Relaxed structures: P63/mmc Li3As(0001) on P63/m Si3N4(10-10)

4 cells of Li3As(0001) on 3 of Si3N4(10-10), with [1-100] along [1-210]; the film is strained by +0.9% and +0.2% in the plane and +0.1% along its normal. The learned potential PET-MAD placed the film on the substrate, for up to three pairs of terminations. DFT then relaxed up to 6 Å on each side of the interface, with the rest of the substrate held and the rest of the film rigid, and the same atoms of each slab alone.

The interface (24 As, 72 Li, 72 N and 54 Si atoms), relaxed in r2SCAN+rVV10:
222
Lattice="0 7.5971 0 -8.7082 0 0 0 0 56" pbc="T T F"
N -6.529 3.792 7.407
N -3.626 3.792 7.407
N -0.723 3.792 7.407
N -6.533 6.566 7.525
N -3.63 6.566 7.525
N -0.727 6.566 7.525
Si -7.984 7.366 7.586
Si -5.082 7.366 7.586
Si -2.179 7.366 7.586
N -7.983 1.39 7.708
N -5.08 1.39 7.708
N -2.178 1.39 7.708
Si -6.531 2.332 8.113
Si -3.629 2.332 8.113
Si -0.726 2.332 8.113
Si -6.53 5.009 8.48
Si -3.628 5.009 8.48
Si -0.725 5.009 8.48
N -7.982 5.274 9.435
N -5.079 5.274 9.435
N -2.177 5.274 9.435
N -6.531 2.349 9.869
N -3.628 2.349 9.869
N -0.725 2.349 9.869
Si -7.982 2.409 10.812
Si -5.079 2.409 10.812
Si -2.177 2.409 10.812
Si -7.984 5.399 11.172
Si -5.081 5.399 11.172
Si -2.179 5.399 11.172
N -6.533 6.233 11.614
N -3.63 6.233 11.614
N -0.728 6.233 11.614
N -7.983 1.015 11.83
N -5.08 1.015 11.83
N -2.177 1.015 11.83
N -7.983 3.803 11.836
N -5.08 3.803 11.836
N -2.177 3.803 11.836
Si -6.531 0.215 12.323
Si -3.628 0.215 12.323
Si -0.726 0.215 12.323
Si -7.982 3.583 13.559
Si -5.08 3.583 13.559
Si -2.177 3.583 13.559
N -6.531 0 14.037
N -3.628 0 14.037
N -0.726 0 14.037
N -6.531 2.776 14.058
N -3.628 2.776 14.058
N -0.726 2.776 14.058
N -7.982 5.169 14.259
N -5.08 5.169 14.259
N -2.177 5.169 14.259
Si -6.531 6.005 14.708
Si -3.628 6.005 14.708
Si -0.726 6.005 14.708
Si -6.531 1.377 15.081
Si -3.628 1.377 15.081
Si -0.726 1.377 15.081
N -7.982 1.406 16.029
N -5.08 1.406 16.029
N -2.177 1.406 16.029
N -6.531 6.191 16.431
N -3.628 6.191 16.431
N -0.726 6.191 16.431
Si -7.982 6.22 17.38
Si -5.08 6.22 17.38
Si -2.177 6.22 17.38
Si -7.982 1.592 17.753
Si -5.08 1.592 17.753
Si -2.177 1.592 17.753
N -6.531 2.428 18.202
N -3.628 2.428 18.202
N -0.726 2.428 18.202
N -7.982 0 18.424
N -5.08 0 18.424
N -2.177 0 18.424
N -7.982 4.821 18.403
N -5.08 4.821 18.403
N -2.177 4.821 18.403
Si -6.531 4.014 18.902
Si -3.628 4.014 18.902
Si -0.726 4.014 18.902
Si -7.982 7.382 20.138
Si -5.08 7.382 20.138
Si -2.177 7.382 20.138
N -6.53 3.778 20.639
N -3.627 3.796 20.622
N -0.727 3.796 20.622
N -6.531 6.572 20.604
N -3.624 6.574 20.626
N -0.73 6.574 20.626
N -7.981 1.366 20.831
N -5.08 1.366 20.831
N -2.177 1.371 20.838
Si -6.531 2.173 21.329
Si -3.635 2.197 21.294
Si -0.718 2.197 21.294
Si -6.531 5.191 21.631
Si -3.631 5.184 21.648
Si -0.723 5.184 21.648
N -2.177 5.217 22.612
N -7.976 5.275 22.575
N -5.085 5.275 22.575
N -3.653 2.349 23.018
N -0.699 2.349 23.018
N -6.53 2.186 23.074
Si -2.176 2.441 23.933
Si -7.984 2.397 24.029
Si -5.076 2.396 24.029
Si -7.939 5.323 24.298
Si -5.122 5.323 24.298
Si -2.176 5.266 24.337
N -2.176 0.935 24.786
N -6.53 6.222 24.822
N -7.935 3.783 24.942
N -5.126 3.783 24.942
N -3.641 6.106 24.874
N -0.712 6.106 24.874
N -2.176 3.725 25.062
N -8.028 0.997 25.237
N -5.032 0.997 25.237
Si -3.533 0.123 25.465
Si -0.819 0.123 25.465
Si -6.53 0.123 25.68
Li -3.78 4.326 26.107
Li -0.573 4.326 26.107
Li -6.53 3.661 26.255
Li -2.176 2.659 26.801
Li -8.4 1.566 27.466
Li -4.661 1.567 27.466
As -2.176 0.086 27.584
As -6.53 7.583 28.052
Li -6.531 5.07 28.322
Li -2.176 5.132 28.29
As -4.319 3.834 28.398
As -0.035 3.834 28.398
Li -8.636 6.343 29.173
Li -4.426 6.343 29.173
Li -6.531 2.592 29.326
Li -2.178 2.684 29.421
Li -6.531 0.094 30.718
Li -2.178 0.067 30.736
Li -8.704 3.857 30.812
Li -4.359 3.857 30.812
Li -4.355 1.345 31.987
Li -0.001 1.345 31.987
As -6.532 2.613 31.987
As -2.178 2.613 31.987
Li -6.532 5.143 31.987
Li -2.178 5.143 31.987
As -4.355 6.412 31.987
As -0.001 6.412 31.987
Li -6.532 0.077 33.275
Li -2.178 0.077 33.275
Li -4.355 3.875 33.275
Li -0.001 3.875 33.275
Li -6.532 2.608 34.58
Li -2.178 2.608 34.58
Li -4.355 6.406 34.58
Li -0.001 6.406 34.58
As -6.532 0.071 35.867
As -2.178 0.071 35.867
Li -4.355 1.34 35.867
Li -0.001 1.34 35.867
As -4.355 3.87 35.867
As -0.001 3.87 35.867
Li -6.532 5.138 35.867
Li -2.178 5.138 35.867
Li -6.532 2.608 37.154
Li -2.178 2.608 37.154
Li -4.355 6.406 37.154
Li -0.001 6.406 37.154
Li -6.532 0.077 38.46
Li -2.178 0.077 38.46
Li -4.355 3.875 38.46
Li -0.001 3.875 38.46
Li -4.355 1.345 39.747
Li -0.001 1.345 39.747
As -6.532 2.613 39.747
As -2.178 2.613 39.747
Li -6.532 5.143 39.747
Li -2.178 5.143 39.747
As -4.355 6.412 39.747
As -0.001 6.412 39.747
Li -6.532 0.077 41.034
Li -2.178 0.077 41.034
Li -4.355 3.875 41.034
Li -0.001 3.875 41.034
Li -6.532 2.608 42.34
Li -2.178 2.608 42.34
Li -4.355 6.406 42.34
Li -0.001 6.406 42.34
As -6.532 0.071 43.627
As -2.178 0.071 43.627
Li -4.355 1.34 43.627
Li -0.001 1.34 43.627
As -4.355 3.87 43.627
As -0.001 3.87 43.627
Li -6.532 5.138 43.627
Li -2.178 5.138 43.627
Li -6.536 2.611 44.908
Li -2.182 2.611 44.908
Li -4.359 6.41 44.908
Li -0.005 6.41 44.908
Li -6.535 0.081 46.165
Li -2.181 0.081 46.165
Li -4.358 3.88 46.165
Li -0.004 3.88 46.165
Li -4.356 1.352 47.398
Li -0.001 1.352 47.398
Li -6.532 5.151 47.398
Li -2.178 5.151 47.398
As -6.531 2.62 47.515
As -2.177 2.62 47.515
As -4.354 6.419 47.515
As 0 6.419 47.515
Li -6.53 0.08 48.658
Li -2.176 0.08 48.658
Li -4.353 3.878 48.658
Li 0.001 3.878 48.658

The strained slab of P63/mmc Li3As(0001) alone (24 As and 72 Li atoms), relaxed in r2SCAN+rVV10:
96
Lattice="0 7.5971 0 -8.7082 0 0 0 0 35.84" pbc="T T F"
Li -6.535 2.6 7.069
Li -2.178 2.592 7.071
Li -4.37 6.382 7.069
Li 0 6.386 7.071
As -6.534 0.052 8.215
As -2.178 0.051 8.213
As -0.001 3.85 8.217
As -4.356 3.852 8.216
Li -4.357 1.32 8.333
Li -0.003 1.318 8.333
Li -2.18 5.119 8.332
Li -6.535 5.118 8.35
Li -6.538 2.589 9.56
Li -2.177 2.599 9.562
Li -4.349 6.393 9.561
Li -0.003 6.399 9.562
Li -6.532 0.062 10.82
Li -2.18 0.062 10.819
Li -4.359 3.862 10.82
Li -0.001 3.863 10.822
Li -4.356 1.335 12.101
Li -0.002 1.335 12.101
As -6.533 2.603 12.101
As -2.179 2.603 12.101
Li -6.533 5.133 12.101
Li -2.179 5.133 12.101
As -4.356 6.402 12.101
As -0.002 6.402 12.101
Li -6.533 0.067 13.388
Li -2.179 0.067 13.388
Li -4.356 3.865 13.388
Li -0.002 3.865 13.388
Li -6.533 2.598 14.693
Li -2.179 2.598 14.693
Li -4.356 6.397 14.693
Li -0.002 6.397 14.693
As -6.533 0.062 15.98
As -2.179 0.062 15.98
Li -4.356 1.33 15.98
Li -0.002 1.33 15.98
As -4.356 3.86 15.98
As -0.002 3.86 15.98
Li -6.533 5.129 15.98
Li -2.179 5.129 15.98
Li -6.533 2.598 17.268
Li -2.179 2.598 17.268
Li -4.356 6.397 17.268
Li -0.002 6.397 17.268
Li -6.533 0.067 18.573
Li -2.179 0.067 18.573
Li -4.356 3.865 18.573
Li -0.002 3.865 18.573
Li -4.356 1.335 19.86
Li -0.002 1.335 19.86
As -6.533 2.603 19.86
As -2.179 2.603 19.86
Li -6.533 5.133 19.86
Li -2.179 5.133 19.86
As -4.356 6.402 19.86
As -0.002 6.402 19.86
Li -6.533 0.067 21.148
Li -2.179 0.067 21.148
Li -4.356 3.865 21.148
Li -0.002 3.865 21.148
Li -6.533 2.598 22.453
Li -2.179 2.598 22.453
Li -4.356 6.397 22.453
Li -0.002 6.397 22.453
As -6.533 0.062 23.74
As -2.179 0.062 23.74
Li -4.356 1.33 23.74
Li -0.002 1.33 23.74
As -4.356 3.86 23.74
As -0.002 3.86 23.74
Li -6.533 5.129 23.74
Li -2.179 5.129 23.74
Li -6.537 2.601 25.022
Li -2.183 2.601 25.022
Li -4.36 6.4 25.022
Li -0.006 6.4 25.022
Li -6.536 0.071 26.278
Li -2.182 0.071 26.278
Li -4.359 3.87 26.278
Li -0.005 3.87 26.278
Li -4.357 1.342 27.512
Li -0.003 1.342 27.512
Li -6.534 5.141 27.512
Li -2.18 5.141 27.512
As -6.533 2.611 27.628
As -2.179 2.611 27.628
As -4.356 6.409 27.628
As -0.002 6.409 27.628
Li -6.532 0.07 28.771
Li -2.177 0.07 28.771
Li -4.354 3.869 28.771
Li 0 3.869 28.771
